Relaxed surfaces of ZnSnO3 (R-3)

Miller indices refer to the conventional cell with roughly a = 5.3 Å, c = 14.1 Å. A slab's termination, or an adsorbate's site, needn't be the most stable one. Unless it was free, the lattice is the bulk crystal's, which may come from another functional.

A (01-12) slab (12 O, 4 Sn and 4 Zn atoms), relaxed in r2SCAN:
20
Lattice="5.2996 0 0 0 5.5966 0 0 0 20.5041" pbc="T T F"
O 4.626 3.918 7.223
O 3.606 1.055 7.273
Zn 2.904 4.682 7.608
Sn 5.269 2.113 7.669
O 1.116 0.505 8.178
O 1.713 3.173 8.205
Sn 2.686 1.594 9.065
Zn 0.044 4.65 9.097
O 4.5 2.38 9.583
O 3.433 5.255 9.593
O 1.866 1.497 10.911
O 0.8 4.373 10.921
Zn 5.256 2.103 11.407
Sn 2.613 5.158 11.439
O 4.184 0.652 12.326
O 3.587 3.579 12.299
Sn 0.031 4.64 12.835
Zn 2.396 2.071 12.896
O 1.693 0.102 13.231
O 0.673 2.835 13.281

A (01-12) slab with H added as an adsorbate (1 H, 12 O, 4 Sn and 4 Zn atoms, net moment 0.8 μB), relaxed in r2SCAN with the first 10 atoms held:
21
Lattice="5.2996 0 0 0 5.5966 0 0 0 20.5041" pbc="T T F"
O 3.606 1.055 6.023
O 4.626 3.918 5.973
Sn 5.269 2.113 6.419
Zn 2.904 4.682 6.358
O 1.116 0.505 6.928
O 1.713 3.173 6.955
Sn 2.686 1.594 7.815
Zn 0.044 4.65 7.847
O 4.5 2.38 8.333
O 3.433 5.255 8.343
O 1.874 1.501 9.659
O 0.8 4.327 9.842
Zn 0.041 2.287 10.092
Sn 2.649 5.134 10.205
O 4.252 0.797 10.977
O 3.722 3.607 11.052
Zn 2.655 2.019 11.554
Sn 0.027 4.831 11.869
O 1.858 0.141 12.013
O 0.944 2.851 12.174
H 0.522 2.306 12.848

A (01-12) slab (12 O, 4 Sn and 4 Zn atoms), relaxed in HSE06+D4 with the first 10 atoms held:
20
Lattice="5.2996 0 0 0 5.5966 0 0 0 20.5041" pbc="T T F"
O 3.606 1.055 6.023
O 4.626 3.918 5.973
Sn 5.269 2.113 6.419
Zn 2.904 4.682 6.358
O 1.116 0.505 6.928
O 1.713 3.173 6.955
Sn 2.686 1.594 7.815
Zn 0.044 4.65 7.847
O 4.5 2.38 8.333
O 3.433 5.255 8.343
O 1.872 1.487 9.644
O 0.82 4.371 9.654
Zn 5.262 2.094 10.144
Sn 2.62 5.158 10.175
O 3.592 3.589 11.025
O 4.191 0.637 11.053
Sn 0.036 4.638 11.539
Zn 2.396 2.076 11.622
O 1.683 0.099 11.944
O 0.673 2.848 12.003

A (01-12) slab with H added as an adsorbate (1 H, 12 O, 4 Sn and 4 Zn atoms, net moment 1 μB), relaxed in HSE06+D4 with the first 10 atoms held:
21
Lattice="5.2996 0 0 0 5.5966 0 0 0 20.5041" pbc="T T F"
O 3.606 1.055 6.023
O 4.626 3.918 5.973
Sn 5.269 2.113 6.419
Zn 2.904 4.682 6.358
O 1.116 0.505 6.928
O 1.713 3.173 6.955
Sn 2.686 1.594 7.815
Zn 0.044 4.65 7.847
O 4.5 2.38 8.333
O 3.433 5.255 8.343
O 1.876 1.494 9.636
O 0.817 4.328 9.822
Zn 0.05 2.285 10.08
Sn 2.651 5.136 10.19
O 4.254 0.788 10.944
O 3.727 3.618 11.013
Zn 2.663 2.025 11.522
Sn 0.032 4.834 11.831
O 1.853 0.143 11.972
O 0.948 2.854 12.138
H 0.536 2.317 12.817
